Relaxed structures from a DFT study of these cases:
- tetrakis(dimethylamido)molybdenum adsorbed on amorphous MoO3 with 4.1 OH per nm² (a model of molybdenum's native oxide)
- the reaction O-H* + Mo(NMe2)4 → O-Mo(NMe2)3* + HNMe2 (Mo(NMe2)4 = tetrakis(dimethylamido)molybdenum) on amorphous MoO3 with 4.1 OH per nm² (a model of molybdenum's native oxide)
- the reaction Mo(NMe2)4 → Mo(NMe2)3* + NMe2* (with one of the surface's O pulled off it and onto the Mo; Mo(NMe2)4 = tetrakis(dimethylamido)molybdenum) on amorphous MoO3 with 4.1 OH per nm² (a model of molybdenum's native oxide)

They can include metastable forms and reference structures, such as a clean host or a free molecule. Learned potentials proposed many of the starting structures, and made any amorphous part.

A slab (C8H30Mo25N4O75, net moment 2 μB), relaxed in r2SCAN+rVV10 with the first 43 atoms held:
142
Lattice="13 0 0 -6.5 11.2583 0 0 0 35" pbc="T T F"
O -2.15 4.494 6
O -0.95 9.185 7.228
O 8.567 1.091 7.396
Mo -2.117 4.834 7.626
O -1.539 6.527 7.747
O 6.435 5.624 7.984
O 9.152 5.327 8.115
O -0.499 4.086 8.322
O 10.257 3.019 8.43
O 5.812 8.746 8.506
O 2.169 2.164 8.592
O 3.189 4.625 8.637
Mo -1.074 8.255 8.609
O 0.763 7.199 8.722
Mo 8.962 1.84 8.828
O 2.924 8.847 8.979
O 7.749 3.328 9.081
Mo 7.602 5.463 9.164
O -2.623 8.65 9.317
O 4.824 2.537 9.488
Mo 2.947 3.269 9.6
O 0.022 9.267 9.84
O 9.829 0.616 9.915
O -0.38 1.605 9.936
O 7.693 7.056 9.885
Mo 1.635 8.255 9.87
Mo -0.29 3.282 9.985
O -5.095 9.765 10.029
O 7.378 1.193 10.089
Mo 6.277 8.704 10.109
O -2.503 11.09 10.23
Mo 6.331 2.698 10.397
O 1.331 3.843 10.587
O 6.424 4.612 10.554
O -1.199 6.78 10.633
O 5.244 7.024 10.683
O 5.21 9.742 10.908
Mo -3.538 9.984 10.949
O 9.081 5.018 10.977
O -1.529 3.874 11.064
O 2.178 7.141 11.236
O 3.85 4.557 11.278
O 2.118 9.838 11.312
O 3.047 2.065 11.466
Mo 9.046 0.25 11.624
O 9.122 2.443 11.651
Mo 4.905 5.761 11.901
O -2.732 8.575 11.967
O 5.964 2.43 12.053
Mo 9.702 4.028 12.244
Mo -1.514 7.238 12.255
O 7.132 8.294 12.386
O -4.086 10.896 12.353
O 10.352 0.197 12.664
O 0.154 7.754 12.747
O 7.579 0.567 12.815
O 0.814 1.957 12.972
O -2.153 5.76 12.957
Mo 2.75 1.689 13.133
O 3.879 6.682 13.082
O 6.033 5.115 13.159
Mo 1.943 7.081 13.202
O 11.081 3.071 13.525
O 8.553 4.337 13.552
O 4.49 0.775 13.652
O 1.447 5.6 13.838
O 3.206 3.111 13.915
Mo 6.288 1.128 13.975
Mo 7.094 8.371 14.123
Mo -0.531 2.202 14.215
O -1.843 8.13 14.413
O 2.168 8.209 14.481
O 6.602 2.716 14.695
O 5.628 9.173 14.716
Mo 7 4.699 14.829
O 7.293 6.721 14.843
O -4.51 9.203 14.794
O 11.955 0.689 14.933
O 2.054 0.786 14.951
H 2.779 9.523 14.983
H -2.296 10.859 14.957
O 6.574 0.042 15.239
O 3.262 10.342 15.324
O 0.097 3.186 15.457
H 3.464 5.833 15.494
H 8.708 6.835 15.819
O -2.51 10.481 15.84
H -0.72 4.652 15.875
Mo -2.4 8.463 16.009
O 8.445 4.496 16.129
O 5.794 4.813 16.184
O -1.378 5.317 16.179
H 2.346 3.593 16.257
O -3.463 6.907 16.349
Mo 4.806 10.382 16.274
Mo -4.473 11.03 16.419
C 3.353 6.134 16.54
H 2.368 6.592 16.673
O 6.829 10.539 16.656
H 4.112 6.877 16.778
H 5.791 0.937 16.964
H 4.363 1.983 17.015
Mo 10.079 4.594 16.96
O -1.091 8.249 17.025
O 10.544 2.932 17.065
H 6.431 6.97 17.082
H 10.827 1.451 17.272
C 2.351 4.042 17.256
O 4.673 9.041 17.281
H 1.408 4.586 17.368
N 3.46 4.966 17.396
O -3.794 9.336 17.405
O 10.925 0.457 17.453
C 5.212 1.61 17.599
H 7.945 1.975 17.632
O 2.305 0.857 17.679
H -4.478 8.755 17.755
H 2.404 3.248 18
Mo 5.179 4.401 18.041
N 6.041 2.702 18.052
C 6.813 6.921 18.097
H 7.909 6.893 18.072
H 4.808 1.036 18.44
C 7.373 2.341 18.492
O 9.845 5.129 18.561
H 6.469 7.809 18.64
N 6.358 5.718 18.77
H 7.893 3.201 18.911
H 7.333 1.535 19.235
H 2.898 5.486 19.645
N 4.303 3.925 19.769
C 6.86 5.664 20.138
H 7.954 5.714 20.109
H 5.436 2.231 20.298
C 3.257 4.747 20.356
H 6.566 4.74 20.63
C 4.614 2.834 20.671
H 2.419 4.125 20.691
H 6.483 6.515 20.716
H 3.736 2.192 20.816
H 3.642 5.276 21.238
H 4.894 3.22 21.661

A slab (C6H23Mo25N3O75), relaxed in r2SCAN+rVV10 with the first 43 atoms held:
132
Lattice="13 0 0 -6.5 11.2583 0 0 0 35" pbc="T T F"
O -2.151 4.494 6
O -0.95 9.185 7.228
O 8.567 1.091 7.396
Mo -2.117 4.834 7.626
O -1.539 6.527 7.747
O 6.435 5.624 7.984
O 9.152 5.327 8.115
O -0.499 4.087 8.322
O 10.257 3.019 8.429
O 5.813 8.746 8.506
O 2.169 2.164 8.592
O 3.189 4.625 8.637
Mo -1.074 8.255 8.609
O 0.763 7.199 8.722
Mo 8.963 1.84 8.828
O 2.924 8.847 8.979
O 7.749 3.328 9.081
Mo 7.602 5.463 9.164
O -2.623 8.65 9.317
O 4.824 2.537 9.488
Mo 2.947 3.269 9.6
O 0.022 9.267 9.84
O 9.829 0.616 9.915
O -0.38 1.605 9.936
O 7.693 7.056 9.885
Mo 1.635 8.255 9.87
Mo -0.291 3.282 9.985
O -5.095 9.765 10.029
O 7.378 1.193 10.089
Mo 6.277 8.704 10.109
O -2.503 11.09 10.23
Mo 6.331 2.698 10.397
O 1.331 3.843 10.587
O 6.424 4.612 10.554
O -1.199 6.78 10.633
O 5.244 7.024 10.683
O 5.21 9.742 10.908
Mo -3.538 9.984 10.949
O 9.081 5.018 10.977
O -1.529 3.874 11.064
O 2.178 7.141 11.236
O 3.85 4.557 11.278
O 2.118 9.838 11.312
O 3.029 2.061 11.443
Mo 9.033 0.243 11.625
O 9.135 2.457 11.737
Mo 4.906 5.763 11.887
O -2.7 8.587 11.982
O 5.983 2.437 12.053
Mo 9.707 4.056 12.275
Mo -1.48 7.251 12.254
O -4.088 10.916 12.331
O 7.104 8.307 12.369
O 10.334 0.162 12.658
O 0.164 7.789 12.735
O 7.58 0.528 12.853
O -2.06 5.729 12.973
Mo 2.847 1.747 13.147
O 6.124 5.15 13.063
O 3.903 6.672 13.102
O 0.938 2.219 13.184
Mo 1.99 7.106 13.221
O 4.576 0.731 13.597
O 11.168 3.086 13.641
O 8.666 4.42 13.628
O 3.469 3.143 13.845
O 1.436 5.671 13.916
Mo 6.322 1.159 14.006
Mo 7.059 8.392 14.104
Mo -0.493 2.164 14.345
O -1.87 7.995 14.424
O 2.185 8.296 14.43
O 12.041 0.521 14.591
O 6.608 2.797 14.644
O 5.613 9.179 14.721
O 2.222 0.773 14.835
H -1.72 5.461 14.775
O 7.195 6.734 14.849
O -4.515 9.179 14.759
Mo 6.72 4.766 14.896
H -2.174 10.707 14.858
H 2.812 9.647 15.132
O 6.582 0.166 15.338
O 3.261 10.438 15.527
O -2.404 10.358 15.747
O 5.33 4.909 15.788
O -1.677 5.407 15.751
H 8.428 6.946 15.82
O -0.111 2.66 15.986
Mo -2.459 8.373 16
O 8.088 4.575 16.266
O -3.715 6.955 16.325
Mo 4.927 10.461 16.296
Mo -4.291 11.078 16.345
O -6.006 10.721 16.585
Mo 9.846 4.77 16.73
H 0.759 5.261 16.725
O 10.394 3.093 16.823
H 1.589 3.734 17.068
O -1.208 8.05 17.064
O 11.294 0.665 17.296
O 4.922 9.186 17.397
O -3.768 9.364 17.383
O 2.66 0.945 17.507
C 1.083 4.582 17.521
H -4.505 8.822 17.687
Mo -0.954 2.457 18.015
H 1.783 5.12 18.166
H 9.183 1.705 18.284
N -0.083 4.165 18.307
O 9.916 5.268 18.34
H -0.524 6.171 18.741
N 0.344 1.488 19.107
H 1.921 2.888 19.216
C 9.356 2.096 19.282
C -0.41 5.215 19.263
H 5.619 11.033 19.271
H 8.694 2.956 19.444
H -5.639 10.74 19.434
N 10.746 2.481 19.46
C 0.047 0.179 19.664
C 1.502 2.06 19.777
H -1.328 5 19.793
H 2.281 1.304 19.895
H 9.092 1.325 20.017
H 0.422 5.318 19.97
H -0.024 0.249 20.757
H 1.216 2.408 20.78
C 11.039 2.771 20.848
H -0.916 3.045 20.981
H 10.415 3.598 21.209
H 10.819 1.897 21.473

A slab (C6H23Mo25N3O75, net moment 2 μB), relaxed in r2SCAN+rVV10 with the first 43 atoms held:
132
Lattice="13 0 0 -6.5 11.2583 0 0 0 35" pbc="T T F"
O -2.15 4.494 6
O -0.95 9.185 7.229
O 8.567 1.091 7.396
Mo -2.117 4.834 7.626
O -1.539 6.527 7.747
O 6.435 5.624 7.984
O 9.152 5.327 8.115
O -0.499 4.086 8.322
O 10.257 3.019 8.43
O 5.812 8.746 8.506
O 2.169 2.164 8.592
O 3.189 4.625 8.637
Mo -1.074 8.255 8.609
O 0.763 7.199 8.722
Mo 8.962 1.84 8.828
O 2.924 8.847 8.979
O 7.749 3.328 9.081
Mo 7.602 5.463 9.164
O -2.623 8.65 9.317
O 4.824 2.537 9.488
Mo 2.947 3.269 9.6
O 0.022 9.267 9.84
O 9.829 0.616 9.915
O -0.38 1.605 9.937
O 7.693 7.056 9.885
Mo 1.635 8.255 9.87
Mo -0.29 3.282 9.985
O -5.095 9.765 10.029
O 7.378 1.193 10.089
Mo 6.277 8.704 10.109
O -2.503 11.09 10.23
Mo 6.331 2.698 10.397
O 1.331 3.843 10.587
O 6.424 4.612 10.554
O -1.199 6.78 10.633
O 5.244 7.024 10.683
O 5.21 9.742 10.908
Mo -3.538 9.984 10.949
O 9.081 5.018 10.977
O -1.529 3.874 11.064
O 2.178 7.141 11.236
O 3.85 4.557 11.278
O 2.118 9.838 11.312
O 3.036 2.06 11.444
Mo 9.044 0.243 11.626
O 9.151 2.451 11.731
Mo 4.898 5.769 11.891
O -2.714 8.582 11.984
O 5.983 2.435 12.054
Mo 9.7 4.06 12.278
Mo -1.498 7.233 12.255
O -4.089 10.919 12.332
O 7.096 8.314 12.391
O 10.343 0.156 12.664
O 0.16 7.761 12.746
O 7.591 0.537 12.856
O -2.1 5.726 12.937
Mo 2.857 1.735 13.143
O 6.122 5.164 13.065
O 3.897 6.679 13.097
O 0.946 2.222 13.176
Mo 1.973 7.118 13.226
O 4.58 0.715 13.59
O 11.174 3.068 13.634
O 8.631 4.392 13.615
O 3.48 3.126 13.849
Mo 6.324 1.16 14.001
O 1.459 5.685 13.959
Mo 7.078 8.386 14.125
Mo -0.48 2.172 14.336
O -1.856 7.987 14.429
O 2.203 8.324 14.415
O 12.076 0.53 14.622
O 6.585 2.799 14.647
O 2.22 0.767 14.84
O -4.494 9.176 14.767
O 5.637 9.17 14.773
H -2.165 10.695 14.841
Mo 6.729 4.767 14.89
O 7.244 6.726 14.858
H 2.84 9.653 15.132
O 6.589 0.169 15.334
O 3.293 10.436 15.541
O -2.387 10.35 15.735
H -0.993 4.822 15.818
O 5.339 4.933 15.78
H 8.492 6.915 15.827
O -0.121 2.763 15.962
O -1.671 5.488 16.004
Mo -2.414 8.366 16.008
O 8.079 4.559 16.271
Mo 4.952 10.464 16.316
Mo -4.268 11.067 16.345
O -3.672 6.932 16.37
O -5.98 10.707 16.609
O 10.454 3.185 16.933
Mo 9.779 4.811 16.898
H 0.994 5.287 16.94
O -1.137 8.105 17.054
H 1.656 3.658 17.181
O 11.332 0.698 17.287
O 4.921 9.22 17.45
O -3.734 9.352 17.384
O 2.693 0.934 17.505
C 1.206 4.51 17.684
H -4.467 8.804 17.686
Mo -0.898 2.438 18.071
H 9.256 1.667 18.359
N -0.021 4.142 18.392
H 1.924 4.931 18.395
O 9.69 5.253 18.527
H -0.579 6.152 18.635
N 0.395 1.438 19.135
C -0.44 5.248 19.239
H 2.005 2.797 19.274
H 5.629 11.009 19.277
C 9.435 2.053 19.359
H -5.637 10.669 19.413
N 10.823 2.45 19.524
H 8.766 2.903 19.535
C 0.07 0.124 19.668
H -1.37 5.027 19.748
C 1.562 1.972 19.819
H 2.322 1.196 19.93
H 0.351 5.458 19.97
H 9.19 1.271 20.088
H 0.013 0.173 20.763
H 1.276 2.312 20.824
C 11.136 2.746 20.906
H -0.832 3.072 21.013
H 10.48 3.539 21.285
H 10.976 1.86 21.533

A slab (C8H30Mo25N4O75), relaxed in r2SCAN+rVV10 with the first 43 atoms held:
142
Lattice="13 0 0 -6.5 11.2583 0 0 0 35" pbc="T T F"
O -2.151 4.494 6
O -0.95 9.185 7.228
O 8.567 1.091 7.396
Mo -2.117 4.834 7.626
O -1.539 6.527 7.747
O 6.435 5.624 7.984
O 9.152 5.327 8.115
O -0.499 4.087 8.322
O 10.257 3.019 8.429
O 5.813 8.746 8.506
O 2.169 2.164 8.592
O 3.189 4.625 8.637
Mo -1.074 8.255 8.609
O 0.763 7.199 8.722
Mo 8.963 1.84 8.828
O 2.924 8.847 8.979
O 7.749 3.328 9.081
Mo 7.602 5.463 9.164
O -2.623 8.65 9.317
O 4.824 2.537 9.488
Mo 2.947 3.269 9.6
O 0.022 9.267 9.84
O 9.829 0.616 9.915
O -0.38 1.605 9.936
O 7.693 7.056 9.885
Mo 1.635 8.255 9.87
Mo -0.291 3.282 9.985
O -5.095 9.765 10.029
O 7.378 1.193 10.089
Mo 6.277 8.704 10.109
O -2.503 11.09 10.23
Mo 6.331 2.698 10.397
O 1.331 3.843 10.587
O 6.424 4.612 10.554
O -1.199 6.78 10.633
O 5.244 7.024 10.683
O 5.21 9.742 10.908
Mo -3.538 9.984 10.949
O 9.081 5.018 10.977
O -1.529 3.874 11.064
O 2.178 7.141 11.236
O 3.85 4.557 11.278
O 2.118 9.838 11.312
O 3.055 2.054 11.455
Mo 9.041 0.261 11.638
O 9.099 2.439 11.709
Mo 4.919 5.754 11.881
O -2.713 8.593 11.984
O 5.956 2.427 12.05
Mo 9.705 4.042 12.26
Mo -1.498 7.243 12.255
O 7.098 8.259 12.423
O -4.096 10.895 12.351
O 10.336 0.192 12.692
O 7.554 0.52 12.843
O 0.166 7.747 12.771
O 0.839 1.999 12.994
O -2.13 5.766 12.952
Mo 2.778 1.691 13.127
O 6.069 5.147 13.142
O 3.904 6.71 13.062
Mo 1.99 7.117 13.198
O 11.143 3.095 13.512
O 8.637 4.382 13.619
O 4.499 0.753 13.657
O 3.252 3.115 13.89
O 1.507 5.661 13.896
Mo 6.291 1.116 14.009
Mo -0.485 2.264 14.242
Mo 7.095 8.361 14.157
O 2.215 8.3 14.444
O -1.866 8.082 14.466
O 6.686 2.78 14.594
Mo 6.939 4.65 14.82
O -4.468 9.121 14.835
O 5.659 9.237 14.788
O 2.086 0.781 14.934
O 7.139 6.726 14.897
H 2.856 9.52 14.896
O 11.982 0.736 14.967
H -2.29 10.828 14.962
O 6.601 0.203 15.391
H 4.775 6.699 15.411
O 3.318 10.318 15.353
O 0.137 3.275 15.465
H -0.803 4.739 15.789
H 3.456 5.583 15.805
O -2.499 10.453 15.849
N 5.355 4.732 15.908
O -1.509 5.378 16.037
H 8.526 6.851 15.951
Mo -2.503 8.436 16.022
C 4.481 5.88 16.06
Mo 4.883 10.467 16.228
O 8.17 4.624 16.252
H 3.9 3.288 16.379
O -3.601 6.894 16.404
Mo -4.407 11.109 16.453
H 1.591 7.296 16.551
H 5.582 2.794 16.712
O 10.363 2.957 16.684
C 4.883 3.627 16.727
O -6.122 10.664 16.708
Mo 9.971 4.628 16.838
H 1.239 9.752 16.828
H 10.736 1.509 17.107
H 4.499 6.22 17.102
O -1.242 8.205 17.105
O 10.903 0.555 17.388
O 4.734 9.208 17.421
O -3.842 9.377 17.443
O 2.439 0.983 17.646
C 1.635 7.218 17.642
H 4.772 3.969 17.763
H -4.567 8.827 17.754
H 2.271 6.381 17.926
C 1.39 9.655 17.905
H 0.617 7.043 18
N 2.158 8.456 18.195
H 1.926 10.545 18.248
H 0.404 9.609 18.377
O 9.992 4.959 18.494
Mo 3.706 8.578 19.302
H 6.257 11.183 19.259
O 4.726 7.231 19.393
H 6.502 9.458 19.584
H 10.49 0.927 19.89
C 6.009 10.361 19.939
N 4.57 10.166 19.999
H 0.689 8.137 20.122
C 10.351 0.049 20.527
H 2.786 11.089 20.598
N 2.623 8.353 20.921
H 6.393 10.606 20.936
C 1.22 8.021 21.062
H 1.094 6.984 21.403
H 10.723 0.287 21.532
H 0.746 8.67 21.81
H 4.339 8.613 22.108
C 3.331 8.205 22.18
H 3.415 7.146 22.457
H 2.798 8.724 22.985

A slab (C8H30Mo25N4O75), relaxed in r2SCAN+rVV10 with the first 43 atoms held:
142
Lattice="13 0 0 -6.5 11.2583 0 0 0 35" pbc="T T F"
O -2.151 4.494 6
O -0.95 9.185 7.228
O 8.567 1.091 7.396
Mo -2.117 4.834 7.626
O -1.539 6.527 7.747
O 6.435 5.624 7.984
O 9.152 5.327 8.115
O -0.499 4.087 8.322
O 10.257 3.019 8.429
O 5.813 8.746 8.506
O 2.169 2.164 8.592
O 3.189 4.625 8.637
Mo -1.074 8.255 8.609
O 0.763 7.199 8.722
Mo 8.963 1.84 8.828
O 2.924 8.847 8.979
O 7.749 3.328 9.081
Mo 7.602 5.463 9.164
O -2.623 8.65 9.317
O 4.824 2.537 9.488
Mo 2.947 3.269 9.6
O 0.022 9.267 9.84
O 9.829 0.616 9.915
O -0.38 1.605 9.936
O 7.693 7.056 9.885
Mo 1.635 8.255 9.87
Mo -0.291 3.282 9.985
O -5.095 9.765 10.029
O 7.378 1.193 10.089
Mo 6.277 8.704 10.109
O -2.503 11.09 10.23
Mo 6.331 2.698 10.397
O 1.331 3.843 10.587
O 6.424 4.612 10.554
O -1.199 6.78 10.633
O 5.244 7.024 10.683
O 5.21 9.742 10.908
Mo -3.538 9.984 10.949
O 9.081 5.018 10.977
O -1.529 3.874 11.064
O 2.178 7.141 11.236
O 3.85 4.557 11.278
O 2.118 9.838 11.312
O 3.049 2.057 11.452
Mo 9.039 0.248 11.623
O 9.103 2.454 11.687
Mo 4.907 5.76 11.9
O 5.961 2.405 12.048
O -2.702 8.596 11.988
Mo 9.677 4.042 12.269
Mo -1.496 7.24 12.256
O -4.103 10.896 12.343
O 7.177 8.289 12.38
O 10.355 0.196 12.651
O 0.163 7.759 12.754
O 7.592 0.535 12.851
O 0.848 2.024 13.007
O -2.131 5.757 12.956
Mo 2.797 1.698 13.133
O 6.081 5.153 13.114
O 3.894 6.705 13.095
Mo 1.981 7.097 13.211
O 11.097 3.079 13.517
O 4.495 0.739 13.633
O 8.597 4.373 13.597
O 1.462 5.629 13.842
O 3.281 3.12 13.883
Mo 6.283 1.144 13.968
Mo 7.111 8.355 14.107
Mo -0.508 2.257 14.216
O -1.848 8.058 14.473
O 2.165 8.26 14.483
O 6.575 2.755 14.637
O 5.655 9.228 14.709
O 7.254 6.721 14.85
O -4.476 9.152 14.774
O 11.942 0.731 14.914
O 2.087 0.78 14.935
Mo 6.811 4.726 14.926
H 2.736 9.476 14.943
H -2.257 10.81 14.979
O 6.526 0.108 15.288
O 3.281 10.302 15.284
O 0.011 3.226 15.525
H 8.608 6.826 15.828
O 5.483 4.886 15.911
O -2.501 10.432 15.854
Mo -2.451 8.418 16.041
H -0.96 4.504 16.169
Mo 4.855 10.351 16.15
O 8.199 4.526 16.263
O -3.569 6.87 16.374
Mo -4.428 11.065 16.424
O -1.586 5.147 16.571
O 6.856 10.602 16.653
H 11.109 1.417 16.841
H 7.531 1.826 16.789
O -1.178 8.178 17.098
H 1.401 10.629 17.082
Mo 9.718 4.768 17.249
O 4.665 9.16 17.316
O 10.987 0.601 17.351
O -3.849 9.323 17.405
O 2.39 0.906 17.658
O 10.009 2.992 17.721
H -4.557 8.755 17.726
H -0.621 3.114 17.799
C 7.342 1.755 17.864
H 6.332 1.351 17.99
C 1.543 10.747 18.161
H 7.389 2.759 18.283
N 8.326 0.875 18.478
H 2.351 10.099 18.49
H 0.602 10.433 18.631
H 0.686 2.299 18.666
O 9.375 5.461 18.75
C -0.2 2.935 18.78
Mo 10 1.663 19.192
H 0.138 3.897 19.19
H 5.836 10.965 19.396
N -1.166 2.317 19.665
H 4.924 9.477 19.673
C 5.122 10.481 20.06
N 3.893 11.246 20.145
H 7.234 1.628 20.485
N 9.061 2.678 20.546
H 7.088 3.378 20.749
H 2.815 9.558 20.806
H 0.368 1.488 20.857
H 10.619 4.05 20.905
C -0.555 2.072 20.958
C 7.683 2.486 20.974
H 1.981 11.108 21.015
H 5.569 10.372 21.057
C 2.951 10.618 21.052
H 8.999 4.662 21.227
C 9.646 3.785 21.3
H -0.276 3.027 21.422
H 11.758 1.555 21.626
H 7.655 2.338 22.061
H 3.33 10.672 22.082
H 9.732 3.508 22.359
